Relaxed structures: Cmcm TlI(010) on C2/m Y2Si2O7(010)

4 cells of TlI(010) on 3 of Y2Si2O7(010), with [100] along [10-1]; the film is strained by +1.9% and −2.4% in the plane and +0.3% along its normal. The learned potential PET-MAD placed the film on the substrate, for up to three pairs of terminations. DFT then relaxed up to 6 Å on each side of the interface, with the rest of the substrate held and the rest of the film rigid, and the same atoms of each slab alone.

The interface (24 I, 105 O, 30 Si, 24 Tl and 30 Y atoms), relaxed in r2SCAN+rVV10:
213
Lattice="-6.1162 6.7325 0 -8.037 -6.7325 0 0 0 53.76" pbc="T T F"
Y -8.738 -3.365 6.706
Y -4.02 -3.365 6.706
Y -5.419 3.368 6.706
O -7.175 -4.91 6.758
O -10.302 -1.819 6.756
O -5.584 -1.819 6.756
O -8.574 1.823 6.758
O -3.856 1.823 6.758
O -6.982 4.914 6.756
Si -6.401 -5.272 8.126
Si -11.074 -1.459 8.126
Si -6.357 -1.459 8.126
O -11.797 0 8.13
O -7.079 0 8.13
O -2.361 0 8.13
Si -7.799 1.46 8.126
Si -3.081 1.46 8.126
Si -7.755 5.273 8.126
O -9.856 -4.228 8.283
O -5.138 -4.228 8.283
O -7.619 -2.504 8.284
O -6.536 2.505 8.283
O -9.018 4.228 8.284
O -4.3 4.228 8.284
O -7.331 -5.161 9.479
O -10.142 -1.569 9.478
O -5.424 -1.569 9.478
O -8.73 1.572 9.479
O -4.012 1.572 9.479
O -6.823 5.163 9.478
Y -8.738 -3.365 10.007
Y -4.02 -3.365 10.007
Y -5.418 3.368 10.007
Y -8.037 -6.731 10.918
Y -9.435 0.002 10.918
Y -4.718 0.002 10.918
O -9.454 -4.968 11.364
O -8.02 -1.764 11.364
O -3.302 -1.764 11.364
O -10.852 1.765 11.364
O -6.135 1.765 11.364
O -4.7 4.969 11.364
O -6.377 -3.366 12.694
Si -11.81 -1.897 12.694
Si -7.092 -1.897 12.694
Si -2.374 -1.897 12.694
O -10.61 -0.807 12.694
O -5.892 -0.807 12.694
O -1.175 -0.807 12.694
O -12.979 0.807 12.694
O -8.261 0.807 12.694
O -3.543 0.807 12.694
Si -11.779 1.897 12.694
Si -7.061 1.897 12.694
Si -2.344 1.897 12.694
O -7.776 3.366 12.694
O -3.058 3.366 12.694
O -9.456 -4.956 14.034
O -8.016 -1.777 14.034
O -3.298 -1.777 14.034
O -10.855 1.777 14.034
O -6.137 1.777 14.034
O -4.697 4.956 14.034
Y -9.435 0 14.433
Y -4.718 0 14.433
Y 0 0 14.433
Y -8.736 -3.366 15.437
Y -4.019 -3.366 15.437
Y -5.417 3.366 15.437
O -7.317 -5.143 15.836
O -10.155 -1.589 15.836
O -5.438 -1.589 15.836
O -8.715 1.589 15.836
O -3.998 1.589 15.836
O -6.836 5.143 15.836
Si -6.393 -5.263 17.176
O -9.911 -4.174 17.176
O -5.193 -4.174 17.176
O -7.562 -2.559 17.176
Si -11.08 -1.469 17.176
Si -6.362 -1.469 17.176
O -11.794 0 17.176
O -7.077 0 17.176
O -2.359 0 17.176
Si -7.791 1.469 17.176
Si -3.073 1.469 17.176
O -6.591 2.559 17.176
O -8.96 4.174 17.176
O -4.242 4.174 17.176
Si -7.76 5.263 17.176
O -7.317 -5.143 18.516
O -10.155 -1.589 18.516
O -5.438 -1.589 18.516
O -8.715 1.589 18.516
O -3.998 1.589 18.516
O -6.836 5.143 18.516
Y -8.736 -3.366 18.915
Y -4.019 -3.366 18.915
Y -5.417 3.366 18.915
Y -9.435 0 19.92
Y -4.718 0 19.92
Y 0 0 19.92
O -9.456 -4.956 20.319
O -8.016 -1.777 20.319
O -3.298 -1.777 20.319
O -10.855 1.777 20.319
O -6.137 1.777 20.319
O -4.697 4.956 20.319
O -6.377 -3.366 21.658
Si -11.81 -1.897 21.658
Si -7.092 -1.897 21.658
Si -2.374 -1.897 21.658
O -10.61 -0.807 21.658
O -5.892 -0.807 21.658
O -1.175 -0.807 21.658
O -12.979 0.807 21.658
O -8.261 0.807 21.658
O -3.543 0.807 21.658
Si -11.779 1.897 21.658
Si -7.061 1.897 21.658
Si -2.344 1.897 21.658
O -7.776 3.366 21.658
O -3.058 3.366 21.658
O -9.47 -4.977 22.996
O -8.017 -1.756 22.992
O -3.3 -1.79 22.999
O -6.147 1.744 22.995
O -10.84 1.794 22.998
O -4.706 4.956 22.989
Y -9.43 0.026 23.416
Y -4.704 -0.011 23.409
Y -6.114 6.732 23.42
Y -8.786 -3.352 24.334
Y -5.459 3.356 24.342
Y -10.103 3.361 24.432
O -7.336 -5.074 24.761
O -5.402 -1.59 24.846
O -10.175 -1.539 24.809
O -6.897 5.119 24.796
O -8.704 1.553 24.931
O -4.027 1.563 24.857
O -7.633 -2.448 26.047
O -4.294 4.196 26.016
Si -6.47 -5.246 26.141
O -9.899 -4.181 26.096
O -5.181 -4.237 26.137
Si -11.133 -1.427 26.133
O -11.94 -0.009 26.091
O -6.532 2.554 26.143
Si -6.342 -1.467 26.169
O -2.345 0.006 26.183
Si -3.074 1.464 26.186
O -8.99 4.194 26.224
Si -7.757 5.267 26.186
O -6.958 0.038 26.277
Si -7.754 1.473 26.269
O -7.393 -4.965 27.442
O -5.545 -1.81 27.548
O -10.357 -1.719 27.506
O -6.786 5.095 27.482
O -3.888 1.719 27.577
Y -8.781 -3.188 27.695
O -8.531 1.75 27.66
Y -5.333 3.426 27.708
Y -10.152 3.22 27.849
Tl -5.433 0.045 29.031
Tl -0.285 0.147 29.134
I -11.306 1.23 30.148
I -3.151 -1.861 30.385
I -8.454 -2.342 30.637
Tl -8.113 1.343 30.697
I -5.295 3.813 30.771
Tl -2.754 1.795 30.881
Tl -6.291 -3.877 32.894
I -5.87 -0.34 33.392
I -9.038 2.616 33.809
I -10.099 -4.115 33.907
I -13.075 -0.391 33.866
Tl -9.662 -0.684 34.156
Tl -2.549 -0.747 34.216
Tl -5.556 2.901 34.237
Tl -8.495 -5.713 36.818
Tl -11.553 -2.347 36.818
Tl -4.477 -2.347 36.818
Tl -7.535 1.019 36.818
I -8.015 -2.347 37.218
I -11.073 1.019 37.218
I -3.997 1.019 37.218
I -7.055 4.386 37.218
I -8.495 -5.713 40.149
I -11.553 -2.347 40.149
I -4.477 -2.347 40.149
I -7.535 1.019 40.149
Tl -8.015 -2.347 40.548
Tl -11.073 1.019 40.548
Tl -3.997 1.019 40.548
Tl -7.055 4.386 40.548
Tl -10.041 -4.03 43.303
Tl -13.099 -0.664 43.303
Tl -6.022 -0.664 43.303
Tl -9.08 2.702 43.303
I -6.496 -4.03 43.682
I -9.554 -0.664 43.682
I -2.478 -0.664 43.682
I -5.536 2.702 43.682
I -10.029 -4.028 46.629
I -13.087 -0.662 46.629
I -6.01 -0.662 46.629
I -9.068 2.704 46.629
Tl -6.488 -4.031 46.983
Tl -9.546 -0.665 46.983
Tl -2.47 -0.665 46.983
Tl -5.528 2.701 46.983

The strained slab of Cmcm TlI(010) alone (24 I and 24 Tl atoms), relaxed in r2SCAN+rVV10:
48
Lattice="-6.1162 6.7325 0 -8.037 -6.7325 0 0 0 30.24" pbc="T T F"
Tl -10.023 -4.046 6.83
Tl -13.078 -0.677 6.828
Tl -6 -0.679 6.828
Tl -9.061 2.686 6.831
I -6.487 -4.039 7.176
I -9.543 -0.678 7.173
I -2.468 -0.678 7.178
I -5.524 2.689 7.175
I -10.02 -4.041 10.137
I -13.078 -0.681 10.135
I -6.003 -0.683 10.132
I -9.062 2.687 10.131
Tl -6.487 -4.048 10.505
Tl -9.546 -0.68 10.501
Tl -2.468 -0.677 10.506
Tl -5.527 2.686 10.505
Tl -8.485 -5.726 13.248
Tl -11.543 -2.36 13.248
Tl -4.467 -2.36 13.248
Tl -7.525 1.006 13.248
I -8.005 -2.36 13.647
I -11.063 1.006 13.647
I -3.987 1.006 13.647
I -7.045 4.372 13.647
I -8.485 -5.726 16.578
I -11.543 -2.36 16.578
I -4.467 -2.36 16.578
I -7.525 1.006 16.578
Tl -8.005 -2.36 16.978
Tl -11.063 1.006 16.978
Tl -3.987 1.006 16.978
Tl -7.045 4.372 16.978
Tl -10.031 -4.044 19.732
Tl -13.089 -0.677 19.732
Tl -6.012 -0.677 19.732
Tl -9.07 2.689 19.732
I -6.486 -4.043 20.111
I -9.544 -0.677 20.111
I -2.468 -0.677 20.111
I -5.526 2.689 20.111
I -10.019 -4.041 23.059
I -13.077 -0.675 23.059
I -6 -0.675 23.059
I -9.058 2.691 23.059
Tl -6.478 -4.044 23.413
Tl -9.536 -0.678 23.413
Tl -2.46 -0.678 23.413
Tl -5.518 2.688 23.413
